Relaxed structures from a DFT study of H2 adsorbed on Ru(10-15) precovered with 8.9 O per nm²

They can include metastable forms and reference structures, such as a clean host or a free molecule. Learned potentials proposed many of the starting structures, and made any amorphous part.

A slab (H2O12Ru80), relaxed in rev-vdW-DF2 with the first 40 atoms held:
94
Lattice="12.5651 0 0 -1.1695 10.7792 0 0 0 25" pbc="T T F"
Ru 6.883 0.747 6
Ru 6.591 3.442 6
Ru 6.299 6.136 6
Ru 6.006 8.831 6
Ru 0.308 0.034 6.134
Ru 0.016 2.728 6.134
Ru -0.276 5.423 6.134
Ru -0.569 8.118 6.134
Ru 4.544 1.856 6.803
Ru 4.252 4.551 6.803
Ru 3.96 7.246 6.803
Ru 3.667 9.941 6.803
Ru 10.535 1.143 6.937
Ru 10.242 3.838 6.937
Ru 9.95 6.533 6.937
Ru 9.657 9.227 6.937
Ru 2.498 0.271 7.607
Ru 2.205 2.966 7.607
Ru 1.913 5.661 7.607
Ru 1.621 8.355 7.607
Ru 8.196 2.252 7.741
Ru 7.903 4.947 7.741
Ru 7.611 7.642 7.741
Ru 7.318 10.337 7.741
Ru 0.159 1.381 8.411
Ru -0.134 4.075 8.411
Ru -0.426 6.77 8.411
Ru -0.718 9.465 8.411
Ru 6.149 0.667 8.544
Ru 5.857 3.362 8.544
Ru 5.564 6.057 8.544
Ru 5.272 8.752 8.544
Ru 10.385 2.49 9.214
Ru 10.092 5.185 9.214
Ru 9.8 7.88 9.214
Ru 9.508 10.574 9.214
Ru 3.81 1.777 9.348
Ru 3.518 4.471 9.348
Ru 3.225 7.166 9.348
Ru 2.933 9.861 9.348
Ru 8.338 0.905 10.008
Ru 8.048 3.598 10.008
Ru 7.753 6.294 10.007
Ru 7.464 8.99 10.005
Ru 1.779 0.196 10.119
Ru 1.486 2.888 10.118
Ru 1.195 5.581 10.118
Ru 0.902 8.278 10.121
Ru 5.982 2.014 10.804
Ru 5.691 4.708 10.804
Ru 5.397 7.4 10.806
Ru 5.103 10.098 10.805
Ru 11.971 1.31 10.948
Ru 11.681 3.983 10.948
Ru 11.387 6.691 10.939
Ru 11.095 9.381 10.939
Ru 3.93 0.425 11.592
Ru 3.632 3.122 11.602
Ru 3.346 5.818 11.593
Ru 3.053 8.511 11.597
Ru 9.688 2.413 11.84
Ru 9.401 5.112 11.843
Ru 9.105 7.804 11.843
Ru 8.817 10.496 11.843
Ru 1.708 1.549 12.334
Ru 1.416 4.244 12.334
Ru 1.115 6.933 12.335
Ru 0.822 9.637 12.335
Ru 7.476 0.81 12.515
Ru 7.184 3.508 12.517
Ru 6.901 6.202 12.517
Ru 6.609 8.898 12.514
O 9.287 1.002 13.24
Ru 11.964 2.662 13.243
O 8.994 3.708 13.239
Ru 11.69 5.365 13.164
O 8.72 6.399 13.245
Ru 11.386 8.052 13.165
O 8.427 9.093 13.245
Ru 11.106 10.742 13.164
Ru 5.282 1.937 13.354
Ru 4.991 4.632 13.354
Ru 4.7 7.328 13.354
Ru 4.406 10.019 13.354
O 0.755 1.419 14.057
O 0.457 4.167 14.057
O 0.108 6.834 14.061
O -0.183 9.518 14.061
O 5.248 0.569 14.693
H 10.904 2.135 14.708
H 10.821 2.95 14.712
O 4.968 3.267 14.696
O 4.667 5.961 14.693
O 4.374 8.654 14.696

A slab (H2O12Ru80), relaxed in rev-vdW-DF2 with the first 40 atoms held:
94
Lattice="12.5651 0 0 -1.1695 10.7792 0 0 0 25" pbc="T T F"
Ru 6.883 0.747 6
Ru 6.591 3.442 6
Ru 6.299 6.136 6
Ru 6.006 8.831 6
Ru 0.308 0.034 6.134
Ru 0.016 2.728 6.134
Ru -0.276 5.423 6.134
Ru -0.569 8.118 6.134
Ru 4.544 1.856 6.803
Ru 4.252 4.551 6.803
Ru 3.96 7.246 6.803
Ru 3.667 9.941 6.803
Ru 10.535 1.143 6.937
Ru 10.242 3.838 6.937
Ru 9.95 6.533 6.937
Ru 9.657 9.227 6.937
Ru 2.498 0.271 7.607
Ru 2.205 2.966 7.607
Ru 1.913 5.661 7.607
Ru 1.621 8.355 7.607
Ru 8.196 2.252 7.741
Ru 7.903 4.947 7.741
Ru 7.611 7.642 7.741
Ru 7.318 10.337 7.741
Ru 0.159 1.381 8.411
Ru -0.134 4.075 8.411
Ru -0.426 6.77 8.411
Ru -0.718 9.465 8.411
Ru 6.149 0.667 8.544
Ru 5.857 3.362 8.544
Ru 5.564 6.057 8.544
Ru 5.272 8.752 8.544
Ru 10.385 2.49 9.214
Ru 10.092 5.185 9.214
Ru 9.8 7.88 9.214
Ru 9.508 10.574 9.214
Ru 3.81 1.777 9.348
Ru 3.518 4.471 9.348
Ru 3.225 7.166 9.348
Ru 2.933 9.861 9.348
Ru 8.334 0.904 10.002
Ru 8.051 3.604 10.008
Ru 7.762 6.295 9.989
Ru 7.468 8.984 10.009
Ru 1.778 0.193 10.123
Ru 1.481 2.89 10.123
Ru 1.198 5.584 10.123
Ru 0.898 8.276 10.12
Ru 5.969 2.013 10.815
Ru 5.709 4.718 10.795
Ru 5.418 7.396 10.795
Ru 5.091 10.095 10.816
Ru 11.973 1.297 10.94
Ru 11.678 3.994 10.942
Ru 11.39 6.688 10.939
Ru 11.091 9.384 10.941
Ru 3.932 0.426 11.602
Ru 3.619 3.102 11.584
Ru 3.343 5.816 11.619
Ru 3.031 8.527 11.584
Ru 9.688 2.414 11.837
Ru 9.387 5.111 11.844
Ru 9.097 7.799 11.845
Ru 8.81 10.498 11.836
Ru 1.692 1.548 12.338
Ru 1.4 4.238 12.338
Ru 1.107 6.942 12.336
Ru 0.813 9.63 12.337
Ru 7.469 0.811 12.519
Ru 7.224 3.494 12.503
Ru 6.635 8.916 12.503
Ru 6.861 6.198 12.624
O 9.296 1.008 13.236
Ru 11.964 2.664 13.167
O 9.026 3.698 13.248
Ru 11.672 5.357 13.166
O 8.759 6.403 13.242
Ru 11.38 8.048 13.166
O 8.439 9.103 13.248
Ru 11.083 10.746 13.168
Ru 4.99 4.679 13.308
Ru 4.708 7.28 13.308
Ru 5.275 1.952 13.36
Ru 4.402 10.005 13.361
O 0.68 1.437 14.061
O 0.394 4.133 14.065
O 0.101 6.827 14.063
O -0.196 9.522 14.061
O 5.92 6.096 14.438
O 5.212 0.566 14.68
O 4.96 3.335 14.651
O 4.392 8.586 14.651
H 2.313 5.676 15.798
H 2.962 5.948 16.065

A slab (H2O12Ru80), relaxed in rev-vdW-DF2 with the first 40 atoms held:
94
Lattice="12.5651 0 0 -1.1695 10.7792 0 0 0 25" pbc="T T F"
Ru 6.883 0.747 6
Ru 6.591 3.442 6
Ru 6.299 6.136 6
Ru 6.006 8.831 6
Ru 0.308 0.034 6.134
Ru 0.016 2.728 6.134
Ru -0.276 5.423 6.134
Ru -0.569 8.118 6.134
Ru 4.544 1.856 6.803
Ru 4.252 4.551 6.803
Ru 3.96 7.246 6.803
Ru 3.667 9.941 6.803
Ru 10.535 1.143 6.937
Ru 10.242 3.838 6.937
Ru 9.95 6.533 6.937
Ru 9.657 9.227 6.937
Ru 2.498 0.271 7.607
Ru 2.205 2.966 7.607
Ru 1.913 5.661 7.607
Ru 1.621 8.355 7.607
Ru 8.196 2.252 7.741
Ru 7.903 4.947 7.741
Ru 7.611 7.642 7.741
Ru 7.318 10.337 7.741
Ru 0.159 1.381 8.411
Ru -0.134 4.075 8.411
Ru -0.426 6.77 8.411
Ru -0.718 9.465 8.411
Ru 6.149 0.667 8.544
Ru 5.857 3.362 8.544
Ru 5.564 6.057 8.544
Ru 5.272 8.752 8.544
Ru 10.385 2.49 9.214
Ru 10.092 5.185 9.214
Ru 9.8 7.88 9.214
Ru 9.508 10.574 9.214
Ru 3.81 1.777 9.348
Ru 3.518 4.471 9.348
Ru 3.225 7.166 9.348
Ru 2.933 9.861 9.348
Ru 8.338 0.904 10.007
Ru 8.048 3.6 10.005
Ru 7.753 6.294 10.008
Ru 7.462 8.988 10.008
Ru 1.779 0.191 10.118
Ru 1.487 2.888 10.121
Ru 1.194 5.585 10.119
Ru 0.901 8.278 10.118
Ru 5.982 2.01 10.806
Ru 5.687 4.709 10.805
Ru 5.397 7.404 10.804
Ru 5.106 10.098 10.804
Ru 11.971 1.301 10.939
Ru 11.679 3.991 10.939
Ru 11.387 6.7 10.949
Ru 11.095 9.373 10.946
Ru 3.93 0.428 11.593
Ru 3.637 3.122 11.597
Ru 3.345 5.814 11.592
Ru 3.047 8.512 11.602
Ru 9.689 2.414 11.843
Ru 9.401 5.106 11.843
Ru 9.103 7.803 11.84
Ru 8.816 10.502 11.843
Ru 1.7 1.542 12.335
Ru 1.407 4.247 12.335
Ru 1.124 6.938 12.334
Ru 0.829 9.633 12.334
Ru 7.485 0.812 12.518
Ru 7.194 3.508 12.515
Ru 6.891 6.2 12.516
Ru 6.598 8.898 12.516
O 9.304 1.009 13.245
Ru 11.97 2.662 13.165
O 9.012 3.704 13.245
Ru 11.691 5.352 13.164
O 8.702 6.392 13.239
Ru 11.379 8.05 13.243
O 8.407 9.097 13.24
Ru 11.105 10.754 13.164
Ru 5.284 1.939 13.354
Ru 4.991 4.629 13.354
Ru 4.697 7.326 13.354
Ru 4.405 10.022 13.354
O 0.693 1.444 14.062
O 0.401 4.128 14.061
O 0.172 6.807 14.056
O -0.131 9.555 14.057
O 5.251 0.571 14.693
O 4.959 3.265 14.696
O 4.664 5.959 14.693
H 10.185 8.367 14.663
O 4.383 8.656 14.696
H 10.359 7.572 14.751

A slab (H2O12Ru80), relaxed in rev-vdW-DF2 with the first 40 atoms held:
94
Lattice="12.5651 0 0 -1.1695 10.7792 0 0 0 25" pbc="T T F"
Ru 6.883 0.747 6
Ru 6.591 3.442 6
Ru 6.299 6.136 6
Ru 6.006 8.831 6
Ru 0.308 0.034 6.134
Ru 0.016 2.728 6.134
Ru -0.276 5.423 6.134
Ru -0.569 8.118 6.134
Ru 4.544 1.856 6.803
Ru 4.252 4.551 6.803
Ru 3.96 7.246 6.803
Ru 3.667 9.941 6.803
Ru 10.535 1.143 6.937
Ru 10.242 3.838 6.937
Ru 9.95 6.533 6.937
Ru 9.657 9.227 6.937
Ru 2.498 0.271 7.607
Ru 2.205 2.966 7.607
Ru 1.913 5.661 7.607
Ru 1.621 8.355 7.607
Ru 8.196 2.252 7.741
Ru 7.903 4.947 7.741
Ru 7.611 7.642 7.741
Ru 7.318 10.337 7.741
Ru 0.159 1.381 8.411
Ru -0.134 4.075 8.411
Ru -0.426 6.77 8.411
Ru -0.718 9.465 8.411
Ru 6.149 0.667 8.544
Ru 5.857 3.362 8.544
Ru 5.564 6.057 8.544
Ru 5.272 8.752 8.544
Ru 10.385 2.49 9.214
Ru 10.092 5.185 9.214
Ru 9.8 7.88 9.214
Ru 9.508 10.574 9.214
Ru 3.81 1.777 9.348
Ru 3.518 4.471 9.348
Ru 3.225 7.166 9.348
Ru 2.933 9.861 9.348
Ru 8.334 0.904 10.002
Ru 8.051 3.604 10.008
Ru 7.762 6.295 9.989
Ru 7.468 8.984 10.008
Ru 1.778 0.193 10.123
Ru 1.481 2.89 10.123
Ru 1.198 5.584 10.122
Ru 0.899 8.276 10.12
Ru 5.968 2.013 10.815
Ru 5.709 4.719 10.794
Ru 5.418 7.396 10.794
Ru 5.091 10.095 10.816
Ru 11.973 1.298 10.94
Ru 11.678 3.994 10.941
Ru 11.39 6.688 10.939
Ru 11.091 9.384 10.941
Ru 3.932 0.427 11.602
Ru 3.619 3.102 11.584
Ru 3.343 5.816 11.62
Ru 3.031 8.527 11.585
Ru 9.689 2.415 11.837
Ru 9.388 5.111 11.845
Ru 9.098 7.799 11.845
Ru 8.811 10.498 11.836
Ru 1.693 1.548 12.337
Ru 1.4 4.238 12.337
Ru 1.107 6.942 12.335
Ru 0.813 9.63 12.336
Ru 7.469 0.811 12.519
Ru 7.225 3.493 12.501
Ru 6.636 8.917 12.502
Ru 6.862 6.198 12.624
O 9.296 1.008 13.236
Ru 11.964 2.664 13.167
O 9.026 3.698 13.249
Ru 11.672 5.357 13.166
O 8.76 6.403 13.242
Ru 11.38 8.048 13.166
O 8.439 9.103 13.248
Ru 11.084 10.746 13.168
Ru 4.991 4.68 13.307
Ru 4.709 7.28 13.307
Ru 5.276 1.954 13.36
Ru 4.403 10.004 13.36
O 0.681 1.437 14.061
O 0.394 4.134 14.065
O 0.102 6.827 14.063
O -0.196 9.522 14.061
O 5.921 6.096 14.436
O 4.958 3.336 14.65
O 4.391 8.586 14.65
O 5.214 0.566 14.678
H 2.307 5.738 15.782
H 2.919 6.071 16.067

A slab (H2O12Ru80), relaxed in rev-vdW-DF2 with the first 40 atoms held:
94
Lattice="12.5651 0 0 -1.1695 10.7792 0 0 0 25" pbc="T T F"
Ru 6.883 0.747 6
Ru 6.591 3.442 6
Ru 6.299 6.136 6
Ru 6.006 8.831 6
Ru 0.308 0.034 6.134
Ru 0.016 2.728 6.134
Ru -0.276 5.423 6.134
Ru -0.569 8.118 6.134
Ru 4.544 1.856 6.803
Ru 4.252 4.551 6.803
Ru 3.96 7.246 6.803
Ru 3.667 9.941 6.803
Ru 10.535 1.143 6.937
Ru 10.242 3.838 6.937
Ru 9.95 6.533 6.937
Ru 9.657 9.227 6.937
Ru 2.498 0.271 7.607
Ru 2.205 2.966 7.607
Ru 1.913 5.661 7.607
Ru 1.621 8.355 7.607
Ru 8.196 2.252 7.741
Ru 7.903 4.947 7.741
Ru 7.611 7.642 7.741
Ru 7.318 10.337 7.741
Ru 0.159 1.381 8.411
Ru -0.134 4.075 8.411
Ru -0.426 6.77 8.411
Ru -0.718 9.465 8.411
Ru 6.149 0.667 8.544
Ru 5.857 3.362 8.544
Ru 5.564 6.057 8.544
Ru 5.272 8.752 8.544
Ru 10.385 2.49 9.214
Ru 10.092 5.185 9.214
Ru 9.8 7.88 9.214
Ru 9.508 10.574 9.214
Ru 3.81 1.777 9.348
Ru 3.518 4.471 9.348
Ru 3.225 7.166 9.348
Ru 2.933 9.861 9.348
Ru 8.344 0.905 10.008
Ru 8.044 3.593 9.999
Ru 7.764 6.293 10.018
Ru 7.458 8.995 9.998
Ru 1.78 0.185 10.126
Ru 1.485 2.896 10.126
Ru 1.186 5.569 10.112
Ru 0.892 8.29 10.111
Ru 5.979 2.012 10.809
Ru 5.687 4.701 10.801
Ru 5.398 7.408 10.8
Ru 5.108 10.1 10.803
Ru 11.976 1.299 10.942
Ru 11.683 4.008 10.944
Ru 11.101 9.369 10.944
Ru 11.369 6.686 10.968
Ru 3.929 0.432 11.592
Ru 3.636 3.116 11.591
Ru 3.351 5.817 11.579
Ru 3.059 8.513 11.584
Ru 9.695 2.411 11.841
Ru 9.386 5.103 11.826
Ru 9.092 7.806 11.826
Ru 8.817 10.502 11.842
Ru 1.706 1.548 12.338
Ru 1.425 4.264 12.327
Ru 1.087 6.934 12.336
Ru 0.843 9.615 12.326
Ru 7.481 0.812 12.522
Ru 7.188 3.503 12.517
Ru 6.855 6.195 12.518
Ru 6.61 8.901 12.513
O 9.302 1.01 13.24
Ru 11.986 2.644 13.167
O 9.012 3.707 13.232
O 8.639 6.389 13.197
O 8.433 9.091 13.235
Ru 11.104 10.768 13.166
Ru 4.977 4.624 13.35
Ru 11.634 5.373 13.265
Ru 11.345 8.028 13.264
Ru 4.401 10.022 13.349
Ru 5.28 1.935 13.356
Ru 4.708 7.337 13.351
H 2.071 7.064 13.85
O 0.388 4.182 14.033
O -0.186 9.473 14.032
O 0.721 1.442 14.077
H 1.271 6.948 14.131
O 10.766 6.621 14.363
O 5.261 0.567 14.694
O 4.958 3.266 14.696
O 4.635 5.961 14.684
O 4.351 8.653 14.695

A slab (H2O12Ru80), relaxed in rev-vdW-DF2 with the first 40 atoms held:
94
Lattice="12.5651 0 0 -1.1695 10.7792 0 0 0 25" pbc="T T F"
Ru 6.883 0.747 6
Ru 6.591 3.442 6
Ru 6.299 6.136 6
Ru 6.006 8.831 6
Ru 0.308 0.034 6.134
Ru 0.016 2.728 6.134
Ru -0.276 5.423 6.134
Ru -0.569 8.118 6.134
Ru 4.544 1.856 6.804
Ru 4.252 4.551 6.804
Ru 3.96 7.246 6.804
Ru 3.667 9.941 6.804
Ru 10.535 1.143 6.937
Ru 10.242 3.838 6.937
Ru 9.95 6.533 6.937
Ru 9.657 9.227 6.937
Ru 2.498 0.271 7.607
Ru 2.205 2.966 7.607
Ru 1.913 5.661 7.607
Ru 1.621 8.355 7.607
Ru 8.196 2.252 7.741
Ru 7.903 4.947 7.741
Ru 7.611 7.642 7.741
Ru 7.318 10.337 7.741
Ru 0.159 1.38 8.41
Ru -0.134 4.075 8.41
Ru -0.426 6.77 8.41
Ru -0.718 9.465 8.41
Ru 6.149 0.667 8.544
Ru 5.857 3.362 8.544
Ru 5.564 6.057 8.544
Ru 5.272 8.752 8.544
Ru 10.385 2.49 9.214
Ru 10.092 5.185 9.214
Ru 9.8 7.88 9.214
Ru 9.508 10.574 9.214
Ru 3.81 1.777 9.348
Ru 3.518 4.471 9.348
Ru 3.225 7.166 9.348
Ru 2.933 9.861 9.348
Ru 8.338 0.904 10.007
Ru 8.046 3.599 10.007
Ru 7.754 6.294 10.007
Ru 7.461 8.989 10.007
Ru 1.78 0.194 10.122
Ru 1.487 2.889 10.122
Ru 1.195 5.583 10.122
Ru 0.903 8.278 10.122
Ru 5.983 2.013 10.806
Ru 5.691 4.708 10.805
Ru 5.398 7.403 10.805
Ru 5.106 10.098 10.806
Ru 11.971 1.299 10.94
Ru 11.679 3.994 10.94
Ru 11.386 6.688 10.94
Ru 11.094 9.383 10.94
Ru 3.928 0.427 11.598
Ru 3.635 3.121 11.598
Ru 3.343 5.816 11.599
Ru 3.05 8.511 11.598
Ru 9.688 2.413 11.84
Ru 9.396 5.108 11.84
Ru 9.103 7.803 11.84
Ru 8.811 10.498 11.841
Ru 1.7 1.548 12.335
Ru 1.408 4.242 12.336
Ru 1.115 6.938 12.335
Ru 0.823 9.632 12.335
Ru 7.484 0.812 12.518
Ru 7.193 3.507 12.518
Ru 6.901 6.202 12.517
Ru 6.608 8.897 12.518
O 9.304 1.009 13.243
Ru 11.965 2.661 13.163
O 9.012 3.704 13.242
Ru 11.673 5.357 13.163
O 8.72 6.399 13.242
Ru 11.38 8.052 13.163
O 8.427 9.094 13.242
Ru 11.089 10.746 13.164
Ru 5.283 1.937 13.354
Ru 4.993 4.632 13.353
Ru 4.701 7.327 13.354
Ru 4.405 10.021 13.354
O 0.689 1.438 14.055
O 0.394 4.132 14.054
O 0.101 6.829 14.054
O -0.188 9.523 14.055
O 5.25 0.57 14.693
O 4.962 3.266 14.694
O 4.689 5.962 14.696
O 4.378 8.654 14.694
H 1.755 5.754 16.19
H 2.506 5.79 16.185

A slab (H2O12Ru80), relaxed in rev-vdW-DF2 with the first 40 atoms held:
94
Lattice="12.5651 0 0 -1.1695 10.7792 0 0 0 22.5" pbc="T T F"
Ru 6.883 0.747 6
Ru 6.591 3.442 6
Ru 6.299 6.136 6
Ru 6.006 8.831 6
Ru 0.308 0.034 6.134
Ru 0.016 2.728 6.134
Ru -0.276 5.423 6.134
Ru -0.569 8.118 6.134
Ru 4.544 1.856 6.804
Ru 4.252 4.551 6.804
Ru 3.96 7.246 6.804
Ru 3.667 9.941 6.804
Ru 10.535 1.143 6.937
Ru 10.242 3.838 6.937
Ru 9.95 6.533 6.937
Ru 9.657 9.227 6.937
Ru 2.498 0.271 7.607
Ru 2.205 2.966 7.607
Ru 1.913 5.661 7.607
Ru 1.621 8.355 7.607
Ru 8.196 2.252 7.741
Ru 7.903 4.947 7.741
Ru 7.611 7.642 7.741
Ru 7.318 10.337 7.741
Ru 0.159 1.381 8.411
Ru -0.134 4.075 8.411
Ru -0.426 6.77 8.411
Ru -0.718 9.465 8.411
Ru 6.149 0.667 8.544
Ru 5.857 3.362 8.544
Ru 5.564 6.057 8.544
Ru 5.272 8.752 8.544
Ru 10.385 2.49 9.214
Ru 10.092 5.185 9.214
Ru 9.8 7.88 9.214
Ru 9.508 10.574 9.214
Ru 3.81 1.777 9.348
Ru 3.518 4.471 9.348
Ru 3.225 7.166 9.348
Ru 2.933 9.861 9.348
Ru 8.34 0.904 10.009
Ru 8.048 3.598 10.009
Ru 7.755 6.293 10.009
Ru 7.463 8.988 10.009
Ru 1.78 0.194 10.124
Ru 1.487 2.889 10.123
Ru 1.195 5.584 10.124
Ru 0.902 8.278 10.125
Ru 5.981 2.013 10.81
Ru 5.689 4.708 10.81
Ru 5.396 7.403 10.809
Ru 5.104 10.097 10.809
Ru 11.969 1.3 10.942
Ru 11.677 3.993 10.942
Ru 11.385 6.689 10.94
Ru 11.092 9.383 10.94
Ru 3.925 0.427 11.601
Ru 3.632 3.122 11.602
Ru 3.34 5.816 11.601
Ru 3.047 8.511 11.602
Ru 9.686 2.412 11.847
Ru 9.392 5.107 11.844
Ru 9.1 7.802 11.843
Ru 8.808 10.497 11.843
Ru 1.694 1.547 12.338
Ru 1.402 4.243 12.338
Ru 1.11 6.937 12.339
Ru 0.818 9.632 12.339
Ru 7.483 0.812 12.518
Ru 7.191 3.508 12.518
Ru 6.898 6.202 12.518
Ru 6.606 8.897 12.518
O 9.304 1.006 13.245
Ru 11.963 2.662 13.172
O 9.011 3.705 13.246
Ru 11.669 5.358 13.168
O 8.72 6.398 13.244
Ru 11.377 8.052 13.168
O 8.428 9.092 13.243
Ru 11.085 10.746 13.167
Ru 5.278 1.937 13.366
Ru 4.985 4.632 13.366
Ru 4.693 7.327 13.365
Ru 4.401 10.021 13.365
O 0.687 1.436 14.059
O 0.394 4.137 14.059
O 0.097 6.828 14.06
O -0.195 9.523 14.06
O 5.244 0.57 14.707
O 4.95 3.265 14.707
O 4.659 5.96 14.707
O 4.368 8.655 14.707
H 10.776 2.892 16.146
H 10.945 2.161 16.213

A slab (H2O12Ru80), relaxed in rev-vdW-DF2 with the first 40 atoms held:
94
Lattice="12.5651 0 0 -1.1695 10.7792 0 0 0 22.5" pbc="T T F"
Ru 6.883 0.747 6
Ru 6.591 3.442 6
Ru 6.299 6.136 6
Ru 6.006 8.831 6
Ru 0.308 0.034 6.134
Ru 0.016 2.728 6.134
Ru -0.276 5.423 6.134
Ru -0.569 8.118 6.134
Ru 4.544 1.856 6.804
Ru 4.252 4.551 6.804
Ru 3.96 7.246 6.804
Ru 3.667 9.941 6.804
Ru 10.535 1.143 6.937
Ru 10.242 3.838 6.937
Ru 9.95 6.533 6.937
Ru 9.657 9.227 6.937
Ru 2.498 0.271 7.607
Ru 2.205 2.966 7.607
Ru 1.913 5.661 7.607
Ru 1.621 8.355 7.607
Ru 8.196 2.252 7.741
Ru 7.903 4.947 7.741
Ru 7.611 7.642 7.741
Ru 7.318 10.337 7.741
Ru 0.159 1.381 8.411
Ru -0.134 4.075 8.411
Ru -0.426 6.77 8.411
Ru -0.718 9.465 8.411
Ru 6.149 0.667 8.544
Ru 5.857 3.362 8.544
Ru 5.564 6.057 8.544
Ru 5.272 8.752 8.544
Ru 10.385 2.49 9.214
Ru 10.092 5.185 9.214
Ru 9.8 7.88 9.214
Ru 9.508 10.574 9.214
Ru 3.81 1.777 9.348
Ru 3.518 4.471 9.348
Ru 3.225 7.166 9.348
Ru 2.933 9.861 9.348
Ru 8.339 0.904 10.008
Ru 8.047 3.599 10.008
Ru 7.754 6.294 10.008
Ru 7.462 8.989 10.008
Ru 1.78 0.194 10.122
Ru 1.488 2.888 10.122
Ru 1.195 5.583 10.121
Ru 0.903 8.278 10.122
Ru 5.983 2.013 10.806
Ru 5.69 4.708 10.806
Ru 5.398 7.403 10.806
Ru 5.106 10.098 10.806
Ru 11.972 1.299 10.94
Ru 11.679 3.994 10.941
Ru 11.387 6.688 10.94
Ru 11.094 9.383 10.94
Ru 3.928 0.427 11.598
Ru 3.635 3.122 11.598
Ru 3.343 5.816 11.598
Ru 3.051 8.511 11.598
Ru 9.689 2.414 11.841
Ru 9.396 5.109 11.841
Ru 9.104 7.803 11.841
Ru 8.812 10.498 11.841
Ru 1.7 1.548 12.336
Ru 1.406 4.243 12.335
Ru 1.116 6.937 12.335
Ru 0.823 9.632 12.336
Ru 7.485 0.812 12.518
Ru 7.193 3.507 12.518
Ru 6.901 6.202 12.517
Ru 6.608 8.897 12.518
O 9.305 1.009 13.242
Ru 11.966 2.662 13.165
O 9.013 3.704 13.243
Ru 11.673 5.357 13.168
O 8.721 6.399 13.243
Ru 11.382 8.052 13.161
O 8.428 9.093 13.242
Ru 11.089 10.746 13.164
Ru 5.283 1.937 13.354
Ru 4.991 4.631 13.355
Ru 4.698 7.326 13.355
Ru 4.406 10.021 13.355
O 0.688 1.438 14.056
O 0.4 4.132 14.055
O 0.106 6.83 14.053
O -0.19 9.521 14.057
O 5.249 0.57 14.694
O 4.956 3.265 14.694
O 4.665 5.96 14.695
O 4.372 8.655 14.694
H 10.918 5.361 16.215
H 10.238 5.671 16.306
